Relaxed structures: Fm-3m NaF(100) on R-3m YOF(0001)

6 cells of NaF(100) on 5 of YOF(0001), with [01-1] along [10-10]; the film is strained by +2.0% and −1.8% in the plane and +0.2% along its normal. The learned potential PET-MAD placed the film on the substrate, for up to three pairs of terminations. DFT then relaxed up to 6 Å on each side of the interface, with the rest of the substrate held and the rest of the film rigid, and the same atoms of each slab alone.

The interface (78 F, 48 Na, 30 O and 30 Y atoms), relaxed in r2SCAN+rVV10:
186
Lattice="0 6.5576 0 -9.4651 -3.2788 0 0 0 50.4" pbc="T T F"
F -7.569 -2.182 7.381
F -9.463 1.097 7.381
F -5.676 1.097 7.381
F -1.891 1.097 7.381
F -3.784 4.375 7.381
Y -5.679 -1.093 8.443
Y -7.572 2.186 8.443
Y -3.786 2.186 8.443
Y 0 2.185 8.443
Y -1.893 5.464 8.443
O -9.464 -3.279 9.014
O -7.571 0 9.014
O -3.784 0 9.014
O -5.678 3.279 9.014
O -1.891 3.279 9.014
O -5.679 -1.092 10.699
O -7.572 2.186 10.699
O -3.786 2.186 10.699
O 0.001 2.186 10.699
O -1.893 5.465 10.699
Y -7.573 0.001 11.262
Y -3.787 0 11.262
Y -0.001 0 11.262
Y -5.68 3.279 11.262
Y -1.894 3.279 11.262
F -7.572 -2.186 12.321
F -5.679 1.093 12.321
F -1.893 1.093 12.321
F -3.786 4.372 12.321
F 0 4.372 12.321
F -7.572 0 13.678
F -3.786 0 13.678
F 0 0 13.678
F -5.679 3.279 13.678
F -1.893 3.279 13.678
Y -7.572 -2.186 14.724
Y -5.679 1.093 14.724
Y -1.893 1.093 14.724
Y -3.786 4.372 14.724
Y 0 4.372 14.724
O -5.679 -1.093 15.28
O -7.572 2.186 15.28
O -3.786 2.186 15.28
O 0 2.186 15.28
O -1.893 5.465 15.28
O -7.572 -2.186 16.997
O -5.679 1.093 16.997
O -1.893 1.093 16.997
O -3.786 4.372 16.997
O 0 4.372 16.997
Y -5.679 -1.093 17.552
Y -7.572 2.186 17.552
Y -3.786 2.186 17.552
Y 0 2.186 17.552
Y -1.893 5.465 17.552
F -7.572 0 18.599
F -3.786 0 18.599
F 0 0 18.599
F -5.679 3.279 18.599
F -1.893 3.279 18.599
F -9.462 -1.091 19.962
F -5.673 -1.092 19.961
F -7.576 2.186 19.963
F -3.786 2.188 19.959
F -1.896 5.465 19.961
Y -7.583 0.005 21
Y -3.787 -0.02 21.007
Y -9.455 3.281 20.998
Y -5.659 3.289 21.018
Y -1.908 3.291 21.019
O -7.556 -2.182 21.565
O -5.679 1.098 21.558
O -1.895 1.1 21.555
O -3.783 4.363 21.591
O -0.014 4.374 21.572
O -9.457 -3.262 23.232
O -7.578 0.015 23.24
O -3.785 -0.012 23.242
O -5.673 3.283 23.292
O -1.897 3.28 23.302
Y -7.563 -2.182 23.812
Y -5.683 1.081 23.779
Y -1.89 1.079 23.77
Y -0.006 4.378 23.829
Y -3.782 4.368 23.932
F -5.681 -1.022 24.834
F -3.803 2.133 24.848
F -1.871 5.544 24.828
F -9.397 -1.067 24.858
F -7.638 2.221 24.851
F -3.704 4.19 26.525
F -0.504 4.13 26.911
Na -8.461 -0.81 26.995
Na -5.287 -0.803 27.02
F -6.788 0.818 27.042
Na -8.383 2.469 27.009
Na -5.224 2.472 26.957
Na -2.129 2.473 26.961
F -6.879 4.118 26.954
Na -2.097 5.751 27.026
F -3.674 0.785 27.137
F -0.578 0.803 27.079
F -8.423 -0.798 29.292
F -5.255 -0.835 29.305
Na -6.821 0.837 29.283
Na -3.682 0.833 29.32
Na -0.546 0.835 29.297
F -8.413 2.471 29.302
F -5.243 2.513 29.263
F -2.124 2.519 29.261
Na -6.861 4.117 29.267
Na -3.689 4.125 29.329
Na -0.511 4.119 29.266
F -2.116 5.717 29.31
Na -8.415 -0.798 31.575
Na -5.266 -0.804 31.587
F -6.831 0.841 31.577
F -3.683 0.843 31.584
F -0.536 0.842 31.579
Na -8.417 2.478 31.578
Na -5.266 2.484 31.577
Na -2.103 2.486 31.578
F -6.842 4.117 31.577
F -3.685 4.116 31.593
F -0.527 4.116 31.578
Na -2.103 5.753 31.589
F -8.416 -0.799 33.87
F -5.261 -0.799 33.87
Na -6.839 0.84 33.87
Na -3.684 0.841 33.87
Na -0.529 0.841 33.87
F -8.416 2.48 33.87
F -5.261 2.48 33.87
F -2.106 2.48 33.87
Na -6.839 4.119 33.87
Na -3.684 4.119 33.87
Na -0.529 4.119 33.87
F -2.106 5.759 33.87
Na -8.416 -0.799 36.147
Na -5.261 -0.799 36.147
F -6.839 0.84 36.147
F -3.684 0.841 36.147
F -0.529 0.841 36.147
Na -8.416 2.48 36.147
Na -5.261 2.48 36.147
Na -2.106 2.48 36.147
F -6.839 4.119 36.147
F -3.684 4.119 36.147
F -0.529 4.119 36.147
Na -2.106 5.759 36.147
F -8.416 -0.799 38.425
F -5.261 -0.799 38.425
Na -6.839 0.84 38.425
Na -3.684 0.841 38.425
Na -0.529 0.841 38.425
F -8.416 2.48 38.425
F -5.261 2.48 38.425
F -2.106 2.48 38.425
Na -6.839 4.119 38.425
Na -3.684 4.119 38.425
Na -0.529 4.119 38.425
F -2.106 5.759 38.425
Na -8.41 -0.796 40.718
Na -5.255 -0.796 40.718
F -6.831 0.844 40.712
F -3.676 0.844 40.712
F -0.521 0.844 40.712
Na -8.41 2.483 40.718
Na -5.255 2.483 40.718
Na -2.1 2.483 40.718
F -6.831 4.122 40.712
F -3.676 4.122 40.712
F -0.521 4.122 40.712
Na -2.1 5.761 40.718
F -8.414 -0.801 43.027
F -5.259 -0.801 43.027
Na -6.838 0.838 42.991
Na -3.683 0.838 42.991
Na -0.528 0.838 42.991
F -8.414 2.478 43.027
F -5.259 2.478 43.027
F -2.104 2.478 43.027
Na -6.838 4.116 42.991
Na -3.683 4.116 42.991
Na -0.528 4.116 42.991
F -2.104 5.757 43.027

The strained slab of Fm-3m NaF(100) alone (48 F and 48 Na atoms), relaxed in r2SCAN+rVV10:
96
Lattice="0 6.5576 0 -9.4651 -3.2788 0 0 0 30.24" pbc="T T F"
Na -8.408 -0.798 7.128
Na -5.253 -0.799 7.127
F -6.831 0.841 7.112
F -3.676 0.842 7.111
F -0.521 0.841 7.111
Na -8.408 2.48 7.128
Na -5.254 2.48 7.128
Na -2.098 2.481 7.126
F -6.831 4.12 7.111
F -3.677 4.121 7.11
F -0.521 4.12 7.11
Na -2.099 5.759 7.127
F -8.411 -0.796 9.411
F -5.256 -0.796 9.411
Na -6.832 0.843 9.411
Na -3.678 0.843 9.406
Na -0.522 0.843 9.407
F -8.41 2.482 9.411
F -5.255 2.483 9.411
F -2.1 2.483 9.409
Na -6.833 4.122 9.406
Na -3.679 4.122 9.406
Na -0.523 4.122 9.405
F -2.1 5.762 9.41
Na -8.414 -0.796 11.7
Na -5.259 -0.795 11.7
F -6.836 0.845 11.7
F -3.68 0.845 11.699
F -0.525 0.845 11.699
Na -8.414 2.484 11.7
Na -5.259 2.485 11.7
Na -2.103 2.485 11.699
F -6.836 4.124 11.699
F -3.68 4.124 11.699
F -0.525 4.123 11.699
Na -2.103 5.762 11.7
F -8.415 -0.793 13.988
F -5.26 -0.793 13.988
Na -6.837 0.846 13.988
Na -3.682 0.846 13.988
Na -0.527 0.846 13.988
F -8.415 2.485 13.988
F -5.26 2.485 13.988
F -2.104 2.485 13.988
Na -6.837 4.125 13.988
Na -3.682 4.125 13.988
Na -0.527 4.125 13.988
F -2.104 5.764 13.988
Na -8.415 -0.793 16.266
Na -5.26 -0.793 16.266
F -6.837 0.846 16.266
F -3.682 0.846 16.266
F -0.527 0.846 16.266
Na -8.415 2.485 16.266
Na -5.26 2.485 16.266
Na -2.104 2.485 16.266
F -6.837 4.125 16.266
F -3.682 4.125 16.266
F -0.527 4.125 16.266
Na -2.104 5.764 16.266
F -8.415 -0.793 18.543
F -5.26 -0.793 18.543
Na -6.837 0.846 18.543
Na -3.682 0.846 18.543
Na -0.527 0.846 18.543
F -8.415 2.485 18.543
F -5.26 2.485 18.543
F -2.104 2.485 18.543
Na -6.837 4.125 18.543
Na -3.682 4.125 18.543
Na -0.527 4.125 18.543
F -2.104 5.764 18.543
Na -8.408 -0.791 20.837
Na -5.253 -0.791 20.837
F -6.83 0.849 20.831
F -3.675 0.849 20.831
F -0.519 0.849 20.831
Na -8.408 2.488 20.837
Na -5.253 2.488 20.837
Na -2.098 2.488 20.837
F -6.83 4.128 20.831
F -3.675 4.128 20.831
F -0.519 4.128 20.831
Na -2.098 5.767 20.837
F -8.413 -0.796 23.146
F -5.258 -0.796 23.146
Na -6.837 0.843 23.11
Na -3.682 0.843 23.11
Na -0.526 0.843 23.11
F -8.413 2.483 23.146
F -5.258 2.483 23.146
F -2.103 2.483 23.146
Na -6.837 4.122 23.11
Na -3.682 4.122 23.11
Na -0.526 4.122 23.11
F -2.103 5.762 23.146
